Relaxed structures: Fm-3m LaTe(100) on Fm-3m NdTe(100)

1 cell of LaTe(100) on 1 of NdTe(100), with [01-1] along [011]; the film is strained by −2.0% and −2.0% in the plane and +0.7% along its normal. The learned potential PET-MAD placed the film on the substrate, for up to three pairs of terminations. DFT then relaxed up to 6 Å on each side of the interface, with the rest of the substrate held and the rest of the film rigid, and the same atoms of each slab alone.

The interface (4 La, 4 Nd and 8 Te atoms), relaxed in r2SCAN+rVV10:
16
Lattice="4.4823 0 0 0 4.4823 0 0 0 38.4" pbc="T T F"
Te 0.004 4.481 7.66
Nd 2.246 2.242 8.114
Nd 0 4.479 11.027
Te 2.242 2.238 11.207
Te 0.013 4.47 14.247
Nd 2.255 2.229 14.315
Te 2.262 2.223 17.429
Nd 0.02 4.464 17.451
La 2.274 2.214 20.616
Te 0.033 4.455 20.618
La 0.037 4.449 23.849
Te 2.278 2.208 23.889
Te 0.04 4.445 27.012
La 2.28 2.203 27.2
La 0.043 4.448 30.107
Te 2.284 2.205 30.559

The strained slab of Fm-3m LaTe(100) alone (4 La and 4 Te atoms), relaxed in r2SCAN+rVV10:
8
Lattice="4.4823 0 0 0 4.4823 0 0 0 24" pbc="T T F"
Te 0.051 4.42 6.891
La 2.292 2.179 7.421
La 0.049 4.418 10.256
Te 2.29 2.177 10.524
Te 0.05 4.42 13.538
La 2.29 2.178 13.725
La 0.053 4.423 16.633
Te 2.293 2.18 17.084
